Relaxed surfaces of Nb3Cu (P4/nmm)

Miller indices refer to the conventional cell with roughly a = 3.3 Å, c = 12.4 Å. A slab's termination, or an adsorbate's site, needn't be the most stable one. Unless it was free, the lattice is the bulk crystal's, which may come from another functional.

A (001) slab with O added as an adsorbate (8 Cu, 24 Nb and 1 O atoms), relaxed in r2SCAN with the first 20 atoms held:
33
Lattice="6.5727 0 0 0 6.5727 0 0 0 25.8199" pbc="T T F"
Cu 2.465 2.465 6.224
Cu 5.751 2.465 6.224
Cu 2.465 5.751 6.224
Cu 5.751 5.751 6.224
Nb 0.822 0.822 7.606
Nb 4.108 0.822 7.606
Nb 0.822 4.108 7.606
Nb 4.108 4.108 7.606
Nb 2.465 2.465 9.164
Nb 5.751 2.465 9.164
Nb 2.465 5.751 9.164
Nb 5.751 5.751 9.164
Nb 0.822 0.822 10.779
Nb 4.108 0.822 10.779
Nb 0.822 4.108 10.779
Nb 4.108 4.108 10.779
Nb 2.465 2.465 12.541
Nb 5.751 2.465 12.541
Nb 2.465 5.751 12.541
Nb 5.751 5.751 12.541
Nb 0.829 0.822 14.151
Nb 4.1 0.822 14.151
Nb 0.843 4.108 14.151
Nb 4.087 4.108 14.151
Nb 5.751 2.48 15.631
Nb 5.751 5.736 15.631
Nb 2.465 2.32 15.941
Nb 2.465 5.896 15.941
Cu 0.749 4.108 17.039
Cu 4.181 4.108 17.039
Cu 0.434 0.822 17.248
Cu 4.496 0.822 17.248
O 2.465 0.822 17.315

A (001) slab (8 Cu and 24 Nb atoms), relaxed in r2SCAN with the first 20 atoms held:
32
Lattice="6.5727 0 0 0 6.5727 0 0 0 25.8199" pbc="T T F"
Cu 2.465 2.465 6.224
Cu 5.751 2.465 6.224
Cu 2.465 5.751 6.224
Cu 5.751 5.751 6.224
Nb 0.822 0.822 7.606
Nb 4.108 0.822 7.606
Nb 0.822 4.108 7.606
Nb 4.108 4.108 7.606
Nb 2.465 2.465 9.164
Nb 5.751 2.465 9.164
Nb 2.465 5.751 9.164
Nb 5.751 5.751 9.164
Nb 0.822 0.822 10.779
Nb 4.108 0.822 10.779
Nb 0.822 4.108 10.779
Nb 4.108 4.108 10.779
Nb 2.465 2.465 12.541
Nb 5.751 2.465 12.541
Nb 2.465 5.751 12.541
Nb 5.751 5.751 12.541
Nb 0.818 0.822 14.149
Nb 4.111 0.822 14.149
Nb 0.825 4.108 14.149
Nb 4.105 4.108 14.149
Nb 2.465 2.453 15.712
Nb 5.751 2.478 15.709
Nb 5.751 5.738 15.709
Nb 2.465 5.763 15.712
Cu 0.782 0.822 17.088
Cu 4.147 0.822 17.088
Cu 0.851 4.108 17.089
Cu 4.078 4.108 17.089

A (001) slab (8 Cu and 24 Nb atoms), relaxed in HSE06+D4 with the first 20 atoms held:
32
Lattice="6.5727 0 0 0 6.5727 0 0 0 25.8199" pbc="T T F"
Cu 2.465 2.465 6.224
Cu 5.751 2.465 6.224
Cu 2.465 5.751 6.224
Cu 5.751 5.751 6.224
Nb 0.822 0.822 7.606
Nb 4.108 0.822 7.606
Nb 0.822 4.108 7.606
Nb 4.108 4.108 7.606
Nb 2.465 2.465 9.164
Nb 5.751 2.465 9.164
Nb 2.465 5.751 9.164
Nb 5.751 5.751 9.164
Nb 0.822 0.822 10.779
Nb 4.108 0.822 10.779
Nb 0.822 4.108 10.779
Nb 4.108 4.108 10.779
Nb 2.465 2.465 12.541
Nb 5.751 2.465 12.541
Nb 2.465 5.751 12.541
Nb 5.751 5.751 12.541
Nb 0.822 0.822 14.136
Nb 4.108 0.822 14.136
Nb 0.822 4.108 14.136
Nb 4.108 4.108 14.136
Nb 2.465 2.465 15.616
Nb 5.751 2.465 15.616
Nb 2.465 5.751 15.616
Nb 5.751 5.751 15.616
Cu 0.822 0.822 17.098
Cu 4.108 0.822 17.098
Cu 0.822 4.108 17.098
Cu 4.108 4.108 17.098

A (001) slab with O added as an adsorbate (8 Cu, 24 Nb and 1 O atoms), relaxed in HSE06+D4 with the first 20 atoms held:
33
Lattice="6.5727 0 0 0 6.5727 0 0 0 25.8199" pbc="T T F"
Cu 2.465 2.465 6.224
Cu 5.751 2.465 6.224
Cu 2.465 5.751 6.224
Cu 5.751 5.751 6.224
Nb 0.822 0.822 7.606
Nb 4.108 0.822 7.606
Nb 0.822 4.108 7.606
Nb 4.108 4.108 7.606
Nb 2.465 2.465 9.164
Nb 5.751 2.465 9.164
Nb 2.465 5.751 9.164
Nb 5.751 5.751 9.164
Nb 0.822 0.822 10.779
Nb 4.108 0.822 10.779
Nb 0.822 4.108 10.779
Nb 4.108 4.108 10.779
Nb 2.465 2.465 12.541
Nb 5.751 2.465 12.541
Nb 2.465 5.751 12.541
Nb 5.751 5.751 12.541
Nb 0.834 0.822 14.119
Nb 4.095 0.822 14.119
Nb 0.843 4.108 14.148
Nb 4.087 4.108 14.148
Nb 5.751 2.474 15.538
Nb 5.751 5.742 15.538
Nb 2.465 2.28 15.858
Nb 2.465 5.936 15.858
Cu 0.741 4.108 17.045
Cu 4.188 4.108 17.045
Cu 0.422 0.822 17.236
O 2.465 0.822 17.237
Cu 4.508 0.822 17.236
